Relaxed structures: Pnma NaMgF3(010) on I-4 Cu2ZnSnS4(001)

2 cells of NaMgF3(010) on 2 of Cu2ZnSnS4(001), with [10-1] along [110]; the film is strained by +2.4% and −0.9% in the plane and −0.3% along its normal. The learned potential PET-MAD placed the film on the substrate, for up to three pairs of terminations. DFT then relaxed up to 6 Å on each side of the interface, with the rest of the substrate held and the rest of the film rigid, and the same atoms of each slab alone.

The interface (20 Cu, 60 F, 20 Mg, 20 Na, 40 S, 10 Sn and 10 Zn atoms), relaxed in r2SCAN+rVV10:
180
Lattice="5.3958 5.3958 0 -5.3958 5.3958 0 0 0 60.48" pbc="T T F"
Sn -2.011 4.812 7.713
Cu -0.123 2.827 8.632
S 1.45 4.235 8.831
S 3.944 6.588 8.832
S -4.053 4.078 8.932
S -1.204 6.821 8.914
Zn 2.673 2.724 10.003
Cu 0.039 0.102 10.103
Zn 2.616 7.963 10.087
Cu -0.026 5.345 10.165
S 4.023 4.155 11.448
S -1.45 4.073 11.518
S 1.371 6.588 11.537
S -3.949 6.685 11.503
Sn 0.007 2.693 12.845
Sn -0.009 8.102 12.828
Cu -2.689 5.389 12.887
Cu 2.738 5.356 12.88
S -3.968 4.091 14.278
S 1.427 4.091 14.278
S -1.427 6.701 14.278
S 3.968 6.701 14.278
Zn 0 0 15.578
Cu -2.698 2.698 15.578
Cu 2.698 2.698 15.578
Zn 0 5.396 15.578
S 1.305 1.427 16.878
S -1.305 3.968 16.878
S 1.305 6.823 16.878
S -1.305 9.364 16.878
Cu 0 2.698 18.271
Sn -2.698 5.396 18.271
Sn 2.698 5.396 18.271
Cu 0 8.094 18.271
S -1.27 1.393 19.663
S 1.27 4.003 19.663
S -1.27 6.789 19.663
S 1.27 9.399 19.663
Cu 0 0 20.963
Zn -2.698 2.698 20.963
Zn 2.698 2.698 20.963
Cu 0 5.396 20.963
S -1.393 4.125 22.263
S 4.003 4.125 22.263
S -4.003 6.666 22.263
S 1.393 6.666 22.263
Sn 0 2.698 23.655
Cu -2.698 5.396 23.655
Cu 2.698 5.396 23.655
Sn 0 8.094 23.655
S -3.968 4.091 25.047
S 1.427 4.091 25.047
S -1.427 6.701 25.047
S 3.968 6.701 25.047
Zn 0 0 26.347
Cu -2.698 2.698 26.347
Cu 2.698 2.698 26.347
Zn 0 5.396 26.347
S 1.305 1.427 27.647
S -1.305 3.968 27.647
S 1.305 6.823 27.647
S -1.305 9.364 27.647
Sn -2.691 5.409 28.995
Cu -0.069 8.022 28.985
Cu 0.023 2.718 29.122
Sn 2.701 5.392 29.064
S 1.205 9.418 30.263
S -1.269 6.721 30.403
S -1.301 1.388 30.495
S 1.337 4.033 30.554
Zn -2.843 2.86 31.701
Zn -2.59 8.057 31.807
Cu 0.118 10.656 31.839
Cu 0.049 5.468 31.857
S 0.8 7.27 33.045
S 1.291 1.484 33.14
S -1.177 3.848 33.052
S -0.721 8.837 33.089
Cu -2.855 5.15 33.28
Sn 4.057 6.59 33.731
F 2.51 5.059 35.359
F 5.089 5.644 35.485
F -3.021 4.981 35.615
F -0.293 5.626 35.628
Mg 1.322 6.626 35.745
Mg -1.314 4.028 35.76
Mg -3.971 6.661 35.815
F 3.007 7.699 35.829
Mg -1.309 9.31 35.803
F 0.202 2.804 36.08
F -2.464 7.8 36.167
F 0.267 8.242 36.194
Na -1.115 1.338 37.646
Na 1.598 3.911 37.613
Na -1.052 6.664 37.648
Na -3.802 3.951 37.679
F -1.493 4.356 37.686
F 3.919 4.475 37.674
F -4.226 6.188 37.694
F 1.344 6.187 37.665
F 0.306 2.892 39.214
F -2.4 7.73 39.184
F 3.002 7.729 39.218
F 0.295 8.264 39.201
Mg -1.318 3.945 39.585
Mg -4.02 6.669 39.581
Mg 1.392 6.658 39.574
Mg -1.321 9.345 39.571
F -2.919 5.05 39.936
F -0.224 5.572 39.905
F 2.478 5.044 39.96
F 5.18 5.557 39.958
F 1.56 1.781 41.469
F -1.152 3.432 41.469
Na 1.118 4.017 41.469
Na -1.583 6.588 41.468
Na 3.813 6.588 41.468
F 1.56 7.177 41.469
F -1.152 8.827 41.469
Na 1.118 9.412 41.469
F -2.908 5.044 42.98
F 2.488 5.044 42.98
F -0.207 5.557 42.971
F 5.188 5.557 42.971
Mg -1.306 3.952 43.352
Mg -4.003 6.65 43.351
Mg 1.393 6.65 43.351
Mg -1.306 9.348 43.352
F 0.293 2.857 43.725
F -2.406 7.744 43.73
F 2.99 7.744 43.73
F 0.293 8.253 43.725
Na -1.03 1.317 45.234
Na -3.733 3.887 45.233
Na 1.663 3.887 45.233
F -1.46 4.476 45.233
F 3.936 4.476 45.233
F -4.17 6.124 45.234
F 1.226 6.124 45.234
Na -1.03 6.713 45.234
F 0.292 2.857 46.742
F -2.406 7.746 46.738
F 2.989 7.746 46.738
F 0.292 8.253 46.742
Mg -1.307 3.954 47.115
Mg -4.005 6.65 47.117
Mg 1.391 6.65 47.117
Mg -1.307 9.35 47.115
F -2.907 5.046 47.489
F 2.489 5.046 47.489
F -0.208 5.557 47.496
F 5.188 5.557 47.496
F 1.553 1.766 49.01
F -1.151 3.444 49.01
Na 1.122 4.011 48.993
Na -1.575 6.591 48.995
Na 3.821 6.591 48.995
F 1.553 7.162 49.01
F -1.151 8.839 49.01
Na 1.122 9.407 48.993
F -2.923 5.031 50.537
F 2.472 5.031 50.537
F -0.223 5.573 50.537
F 5.173 5.573 50.537
Mg -1.302 3.939 50.915
Mg -3.998 6.666 50.914
Mg 1.398 6.666 50.914
Mg -1.302 9.335 50.915
F 0.315 2.885 51.268
F -2.383 7.72 51.268
F 3.013 7.72 51.268
F 0.315 8.281 51.268
Na -1.017 1.144 52.619
Na -3.715 4.067 52.622
Na 1.681 4.067 52.622
Na -1.017 6.54 52.619
F -1.483 4.38 52.803
F 3.913 4.38 52.803
F -4.183 6.227 52.803
F 1.213 6.227 52.803

The strained slab of Pnma NaMgF3(010) alone (60 F, 20 Mg and 20 Na atoms), relaxed in r2SCAN+rVV10:
100
Lattice="5.3958 5.3958 0 -5.3958 5.3958 0 0 0 30.72" pbc="T T F"
F -2.837 5.119 6.665
F 2.558 5.119 6.66
F -0.139 5.485 6.663
F 5.258 5.484 6.66
Mg -1.309 4.025 7.083
Mg -4.008 6.579 7.082
Mg 1.389 6.578 7.082
Mg -1.31 9.422 7.081
F 0.169 2.745 7.304
F -2.531 7.861 7.301
F 2.866 7.86 7.302
F 0.168 8.14 7.302
Na -1.108 1.339 8.844
Na -3.805 3.869 8.846
Na -1.11 6.734 8.835
Na 1.593 3.869 8.851
F -1.466 4.471 8.957
F 3.93 4.472 8.955
F -4.167 6.131 8.955
F 1.229 6.131 8.955
F 0.275 2.856 10.436
F -2.423 7.745 10.427
F 2.973 7.745 10.429
F 0.276 8.252 10.435
Mg -1.325 3.951 10.845
Mg -4.022 6.65 10.845
Mg 1.373 6.65 10.844
Mg -1.325 9.346 10.844
F -2.91 5.055 11.232
F 2.486 5.054 11.229
F -0.211 5.545 11.235
F 5.184 5.545 11.233
F 1.554 1.777 12.733
F -1.158 3.427 12.734
Na 1.112 4.012 12.733
Na -1.589 6.584 12.732
Na 3.806 6.584 12.732
F 1.554 7.173 12.733
F -1.158 8.823 12.734
Na 1.112 9.408 12.733
F -2.914 5.039 14.244
F 2.482 5.039 14.244
F -0.214 5.553 14.236
F 5.182 5.553 14.236
Mg -1.312 3.947 14.616
Mg -4.009 6.645 14.615
Mg 1.387 6.645 14.615
Mg -1.312 9.343 14.616
F 0.287 2.853 14.989
F -2.412 7.74 14.994
F 2.984 7.74 14.994
F 0.287 8.249 14.989
Na -1.036 1.313 16.499
Na -3.74 3.883 16.497
Na 1.656 3.883 16.497
F -1.466 4.471 16.498
F 3.93 4.471 16.498
F -4.176 6.119 16.498
F 1.219 6.119 16.498
Na -1.036 6.708 16.499
F 0.286 2.853 18.007
F -2.413 7.741 18.002
F 2.983 7.741 18.002
F 0.285 8.248 18.007
Mg -1.313 3.95 18.38
Mg -4.011 6.646 18.381
Mg 1.385 6.646 18.381
Mg -1.313 9.345 18.38
F -2.913 5.042 18.753
F 2.483 5.042 18.753
F -0.214 5.553 18.76
F 5.182 5.553 18.76
F 1.547 1.762 20.274
F -1.157 3.439 20.275
Na 1.116 4.007 20.257
Na -1.581 6.587 20.259
Na 3.815 6.587 20.259
F 1.547 7.157 20.274
F -1.157 8.835 20.275
Na 1.116 9.402 20.257
F -2.93 5.027 21.801
F 2.466 5.027 21.801
F -0.23 5.568 21.801
F 5.166 5.568 21.801
Mg -1.308 3.935 22.179
Mg -4.004 6.662 22.179
Mg 1.392 6.662 22.179
Mg -1.308 9.331 22.179
F 0.308 2.881 22.533
F -2.389 7.716 22.532
F 3.007 7.715 22.532
F 0.308 8.276 22.533
Na -1.023 1.14 23.884
Na -3.721 4.062 23.887
Na 1.675 4.062 23.887
Na -1.023 6.536 23.884
F -1.489 4.376 24.067
F 3.907 4.376 24.067
F -4.189 6.222 24.068
F 1.207 6.222 24.068

The interface (20 Cu, 60 F, 20 Mg, 20 Na, 40 S, 10 Sn and 10 Zn atoms), relaxed in r2SCAN+rVV10:
180
Lattice="5.3958 5.3958 0 -5.3958 5.3958 0 0 0 60.48" pbc="T T F"
Cu 2.668 2.717 7.709
Zn 0.033 10.752 7.881
S -1.291 3.991 8.269
S 1.276 6.786 8.264
S 1.306 1.464 8.664
S -1.312 9.31 8.66
Sn 2.458 5.595 9.847
Cu -0.228 2.874 9.881
Sn -2.445 5.202 9.856
Cu 0.237 7.917 9.878
S 1.247 4.002 11.25
S 1.303 9.428 11.248
S -1.304 1.371 11.252
S -1.238 6.794 11.256
Zn 2.698 2.699 12.53
Cu 5.391 5.397 12.542
Zn -2.701 2.701 12.559
Cu 0.001 5.392 12.573
S -1.393 4.125 13.849
S 4.003 4.125 13.849
S -4.003 6.666 13.849
S 1.393 6.666 13.849
Sn 0 2.698 15.241
Cu -2.698 5.396 15.241
Cu 2.698 5.396 15.241
Sn 0 8.094 15.241
S -3.968 4.091 16.634
S 1.427 4.091 16.634
S -1.427 6.701 16.634
S 3.968 6.701 16.634
Zn 0 0 17.934
Cu -2.698 2.698 17.934
Cu 2.698 2.698 17.934
Zn 0 5.396 17.934
S 1.305 1.427 19.233
S -1.305 3.968 19.233
S 1.305 6.823 19.233
S -1.305 9.364 19.233
Cu 0 2.698 20.626
Sn -2.698 5.396 20.626
Sn 2.698 5.396 20.626
Cu 0 8.094 20.626
S -1.27 1.393 22.018
S 1.27 4.003 22.018
S -1.27 6.789 22.018
S 1.27 9.399 22.018
Cu 0 0 23.318
Zn -2.698 2.698 23.318
Zn 2.698 2.698 23.318
Cu 0 5.396 23.318
S -1.393 4.125 24.618
S 4.003 4.125 24.618
S -4.003 6.666 24.618
S 1.393 6.666 24.618
Sn 0 2.698 26.01
Cu -2.698 5.396 26.01
Cu 2.698 5.396 26.01
Sn 0 8.094 26.01
S -3.968 4.091 27.403
S 1.427 4.091 27.403
S -1.427 6.701 27.403
S 3.968 6.701 27.403
Cu 2.693 2.695 28.707
Zn 0.003 5.398 28.718
Zn 5.386 5.386 28.696
Cu 2.685 8.082 28.697
S 1.241 1.468 29.987
S -1.352 3.982 29.997
S 1.342 6.797 30.027
S -1.258 9.31 30.001
Cu -0.034 2.782 31.421
Sn 2.759 5.341 31.407
Sn -2.791 5.406 31.371
Cu -0.035 7.95 31.447
S -1.221 1.351 32.813
S 1.442 3.876 32.801
S -1.537 6.881 32.836
S 1.168 9.442 32.787
Cu -0.045 5.38 32.877
Zn 2.642 8.061 33.793
Na -3.47 5.128 35.206
F -1.616 3.638 35.276
F 1.566 7.321 35.287
F 1.479 1.934 35.45
F -1.182 9.328 35.434
Na 2.007 4.141 35.482
Na -0.748 7.183 35.507
Na -0.691 1.449 35.587
F 0.51 5.314 36.788
F -2.119 5.919 36.891
F -4.803 5.359 37.013
F 3.261 5.902 36.999
Mg -1.13 4.245 37.209
Mg 1.637 6.946 37.252
Mg -3.741 6.999 37.347
Mg -1.031 9.677 37.306
F 0.005 2.666 37.602
F 0.019 8.01 37.604
F -2.673 3.138 37.721
F 2.731 3.206 37.679
F -0.911 4.754 39.146
Na -1.364 1.636 39.167
Na -4.01 4.216 39.18
Na 1.348 4.211 39.196
F 4.512 4.773 39.196
F 1.73 6.435 39.172
F -3.571 6.46 39.199
Na -1.284 6.993 39.195
F 0.024 2.656 40.704
F -2.671 3.169 40.696
F 2.724 3.169 40.696
F 0.024 8.052 40.704
Mg -1.071 4.262 41.075
Mg -3.77 6.96 41.076
Mg 1.626 6.96 41.076
Mg -1.071 9.658 41.075
F -2.171 5.865 41.449
F 3.225 5.865 41.449
F -4.87 5.356 41.454
F 0.526 5.356 41.454
Na -0.802 1.499 42.957
F 1.472 2.088 42.958
F -1.239 3.736 42.958
Na -3.494 4.325 42.959
Na 1.901 4.325 42.959
Na -0.802 6.895 42.957
F 1.472 7.483 42.958
F -1.239 9.131 42.958
F -4.871 5.358 44.462
F 0.525 5.358 44.462
F -2.172 5.865 44.467
F 3.223 5.865 44.467
Mg -1.073 4.262 44.841
Mg -3.771 6.962 44.839
Mg 1.625 6.962 44.839
Mg -1.073 9.658 44.841
F 0.025 2.658 45.213
F -2.672 3.169 45.22
F 2.724 3.169 45.22
F 0.025 8.054 45.213
Na -1.346 1.629 46.723
Na -4.047 4.2 46.722
Na 1.349 4.2 46.722
F -0.904 4.789 46.723
F 4.492 4.789 46.723
F -3.616 6.439 46.723
F 1.78 6.439 46.723
Na -1.346 7.025 46.723
F 0.028 2.668 48.229
F -2.669 3.164 48.224
F 2.727 3.164 48.224
F 0.028 8.064 48.229
Mg -1.082 4.267 48.609
Mg -3.78 6.962 48.609
Mg 1.615 6.962 48.609
Mg -1.082 9.663 48.609
F -4.884 5.366 49.022
F 0.512 5.366 49.022
F -2.186 5.863 49.016
F 3.21 5.863 49.016
F 1.477 2.086 50.496
F -1.225 3.75 50.498
F 1.477 7.482 50.496
F -1.225 9.145 50.498
Na -0.843 1.484 50.588
Na -3.544 4.355 50.594
Na 1.852 4.355 50.594
Na -0.843 6.88 50.588
F -4.968 5.474 52.156
F 0.428 5.474 52.156
F -2.27 5.76 52.158
F 3.125 5.76 52.158
Mg -1.053 4.196 52.368
Mg -3.751 7.039 52.368
Mg 1.645 7.039 52.368
Mg -1.053 9.592 52.368
F 0.116 2.736 52.798
F -2.58 3.104 52.802
F 2.816 3.104 52.802
F 0.116 8.132 52.798

The strained slab of Pnma NaMgF3(010) alone (60 F, 20 Mg and 20 Na atoms), relaxed in r2SCAN+rVV10:
100
Lattice="5.3958 5.3958 0 -5.3958 5.3958 0 0 0 30.72" pbc="T T F"
F 1.429 1.974 6.652
F -1.259 3.835 6.652
F 1.445 7.378 6.653
F -1.262 9.223 6.652
Na -0.803 1.677 6.819
Na -3.489 4.143 6.826
Na 1.903 4.132 6.825
Na -0.787 7.066 6.828
F -4.83 5.302 8.212
F 0.565 5.308 8.204
F -2.135 5.898 8.206
F 3.264 5.897 8.209
Mg -1.069 4.268 8.539
Mg -3.771 6.937 8.538
Mg 1.63 6.939 8.539
Mg -1.07 9.66 8.538
F 0.005 2.631 8.915
F -2.691 3.179 8.914
F 2.702 3.177 8.912
F 0.005 8.023 8.913
F -0.911 4.761 10.447
F 4.483 4.756 10.447
F -3.615 6.447 10.448
F 1.783 6.446 10.447
Na -1.338 1.606 10.458
Na -4.035 4.202 10.455
Na 1.36 4.199 10.456
Na -1.341 7.008 10.457
F 0.02 2.648 11.972
F -2.675 3.161 11.964
F 2.721 3.161 11.964
F 0.02 8.043 11.972
Mg -1.075 4.254 12.343
Mg -3.773 6.951 12.345
Mg 1.622 6.951 12.345
Mg -1.075 9.649 12.343
F -4.874 5.348 12.723
F 0.522 5.348 12.723
F -2.174 5.857 12.717
F 3.221 5.857 12.717
Na -0.805 1.491 14.225
F 1.468 2.079 14.226
F -1.242 3.727 14.226
Na -3.498 4.317 14.227
Na 1.898 4.317 14.227
Na -0.805 6.887 14.225
F 1.468 7.475 14.226
F -1.242 9.123 14.226
F -4.874 5.35 15.73
F 0.522 5.35 15.73
F -2.176 5.857 15.735
F 3.22 5.857 15.735
Mg -1.077 4.254 16.109
Mg -3.774 6.954 16.108
Mg 1.621 6.954 16.108
Mg -1.077 9.65 16.109
F 0.021 2.65 16.481
F -2.675 3.161 16.488
F 2.72 3.161 16.488
F 0.021 8.046 16.481
Na -1.349 1.621 17.991
Na -4.051 4.192 17.99
Na 1.345 4.192 17.99
F -0.908 4.781 17.991
F 4.488 4.781 17.991
F -3.62 6.431 17.991
F 1.776 6.431 17.991
Na -1.349 7.017 17.991
F 0.024 2.66 19.497
F -2.672 3.156 19.492
F 2.723 3.156 19.492
F 0.024 8.056 19.497
Mg -1.085 4.259 19.877
Mg -3.784 6.954 19.877
Mg 1.612 6.954 19.877
Mg -1.085 9.655 19.877
F -4.887 5.358 20.29
F 0.509 5.358 20.29
F -2.189 5.855 20.285
F 3.206 5.855 20.285
F 1.473 2.078 21.764
F -1.228 3.742 21.766
F 1.473 7.474 21.764
F -1.228 9.137 21.766
Na -0.847 1.476 21.857
Na -3.547 4.347 21.862
Na 1.849 4.347 21.862
Na -0.847 6.872 21.857
F -4.971 5.466 23.424
F 0.424 5.466 23.424
F -2.274 5.752 23.427
F 3.122 5.752 23.427
Mg -1.057 4.188 23.636
Mg -3.755 7.031 23.637
Mg 1.641 7.031 23.637
Mg -1.057 9.584 23.636
F 0.113 2.728 24.067
F -2.584 3.096 24.07
F 2.812 3.096 24.07
F 0.113 8.124 24.067

The interface (20 Cu, 60 F, 20 Mg, 20 Na, 40 S, 10 Sn and 10 Zn atoms), relaxed in r2SCAN+rVV10:
180
Lattice="5.3958 5.3958 0 -5.3958 5.3958 0 0 0 60.48" pbc="T T F"
Cu 2.668 2.717 7.831
Zn 0.033 10.752 8.004
S -1.291 3.991 8.391
S 1.276 6.786 8.386
S 1.306 1.464 8.787
S -1.312 9.31 8.782
Cu -0.228 2.874 10.004
Sn -2.445 5.202 9.979
Sn 2.458 5.595 9.969
Cu 0.237 7.917 10.001
S -1.304 1.371 11.375
S 1.247 4.002 11.372
S -1.238 6.794 11.378
S 1.303 9.428 11.371
Zn -2.701 2.701 12.681
Zn 2.698 2.699 12.652
Cu 0.001 5.392 12.695
Cu 5.391 5.397 12.664
S -1.393 4.125 13.972
S 4.003 4.125 13.972
S -4.003 6.666 13.972
S 1.393 6.666 13.972
Sn 0 2.698 15.364
Cu -2.698 5.396 15.364
Cu 2.698 5.396 15.364
Sn 0 8.094 15.364
S -3.968 4.091 16.756
S 1.427 4.091 16.756
S -1.427 6.701 16.756
S 3.968 6.701 16.756
Zn 0 0 18.056
Cu -2.698 2.698 18.056
Cu 2.698 2.698 18.056
Zn 0 5.396 18.056
S 1.305 1.427 19.356
S -1.305 3.968 19.356
S 1.305 6.823 19.356
S -1.305 9.364 19.356
Cu 0 2.698 20.748
Sn -2.698 5.396 20.748
Sn 2.698 5.396 20.748
Cu 0 8.094 20.748
S -1.27 1.393 22.141
S 1.27 4.003 22.141
S -1.27 6.789 22.141
S 1.27 9.399 22.141
Cu 0 0 23.441
Zn -2.698 2.698 23.441
Zn 2.698 2.698 23.441
Cu 0 5.396 23.441
S -1.393 4.125 24.741
S 4.003 4.125 24.741
S -4.003 6.666 24.741
S 1.393 6.666 24.741
Sn 0 2.698 26.133
Cu -2.698 5.396 26.133
Cu 2.698 5.396 26.133
Sn 0 8.094 26.133
S -3.968 4.091 27.525
S 1.427 4.091 27.525
S -1.427 6.701 27.525
S 3.968 6.701 27.525
Cu -2.697 2.698 28.821
Cu 2.704 2.705 28.821
Zn 0.003 5.393 28.839
Zn 5.377 5.378 28.817
S 1.203 1.518 30.079
S -1.376 4.019 30.136
S 1.367 6.785 30.141
S -1.24 9.292 30.134
Sn 2.751 5.316 31.526
Sn -2.785 5.536 31.471
Cu -0.102 2.784 31.597
Cu 0.075 8.007 31.581
S -1.086 1.129 32.922
S 1.431 3.85 32.943
S -1.465 6.942 32.922
S 1.379 9.406 32.894
Cu -0.058 5.359 33.025
Zn -2.11 3.036 33.629
F -0.705 2.926 35.213
F 2.2 7.685 35.261
F -0.563 8.259 35.443
F 2.043 2.235 35.536
Mg -1.67 6.672 35.621
Mg 1.065 3.874 35.653
Mg 3.793 6.551 35.729
Mg 1.031 9.301 35.664
F -2.747 4.992 35.834
F -0.095 5.474 35.87
F 2.593 5.051 36.02
F -0.06 0.085 36.067
F 0.785 3.444 37.548
Na -1.457 4.016 37.478
Na 1.245 6.524 37.479
Na -4.078 6.587 37.54
Na -1.394 9.289 37.5
F -1.751 7.015 37.561
F 3.593 7.142 37.556
F 0.991 8.795 37.553
F 2.659 4.979 39.037
F -0.037 0.113 39.06
F -2.73 4.986 39.081
F -0.023 5.53 39.097
Mg 1.038 3.91 39.444
Mg 3.746 6.592 39.444
Mg 1.06 9.299 39.448
Mg -1.64 6.59 39.458
F 2.148 2.296 39.785
F 2.155 7.69 39.843
F -0.55 8.212 39.806
F -0.538 2.793 39.852
Na 0.788 1.261 41.341
Na -1.913 3.833 41.34
Na 3.482 3.832 41.34
F -4.166 4.421 41.341
F 1.23 4.421 41.341
F -1.482 6.072 41.341
F 3.914 6.072 41.341
Na 0.788 6.657 41.341
F -0.538 2.802 42.843
F -0.538 8.197 42.843
F 2.158 2.288 42.851
F 2.158 7.684 42.851
Mg 1.063 3.894 43.223
Mg -1.636 6.592 43.224
Mg 3.76 6.592 43.224
Mg 1.063 9.29 43.223
F -0.037 0.101 43.597
F -2.736 4.989 43.602
F 2.66 4.989 43.602
F -0.037 5.497 43.597
F 0.895 3.368 45.106
Na -1.36 3.957 45.106
Na -4.063 6.527 45.105
Na 1.332 6.527 45.105
F -1.79 7.115 45.105
F 3.606 7.115 45.105
F 0.895 8.764 45.106
Na -1.36 9.353 45.106
F -0.038 0.101 46.614
F -2.737 4.99 46.609
F 2.659 4.99 46.609
F -0.038 5.497 46.614
Mg 1.061 3.894 46.988
Mg -1.637 6.594 46.987
Mg 3.759 6.594 46.987
Mg 1.061 9.29 46.988
F 2.159 2.29 47.36
F -0.538 2.801 47.368
F 2.159 7.686 47.36
F -0.538 8.197 47.368
Na 0.792 1.255 48.865
Na -1.905 3.835 48.866
Na 3.491 3.835 48.866
F -4.173 4.406 48.882
F 1.223 4.406 48.882
F -1.481 6.084 48.882
F 3.915 6.084 48.882
Na 0.792 6.651 48.865
F 2.142 2.275 50.409
F -0.553 2.817 50.409
F 2.142 7.671 50.409
F -0.554 8.213 50.409
Mg 1.068 3.911 50.786
Mg -1.632 6.579 50.787
Mg 3.764 6.579 50.787
Mg 1.068 9.306 50.786
F -0.015 0.129 51.14
F -2.713 4.964 51.14
F 2.683 4.964 51.14
F -0.016 5.525 51.14
Na -1.347 3.784 52.491
Na -4.045 6.707 52.494
Na 1.351 6.707 52.494
Na -1.347 9.18 52.491
F 0.883 3.471 52.675
F -1.813 7.02 52.675
F 3.583 7.02 52.675
F 0.883 8.867 52.675
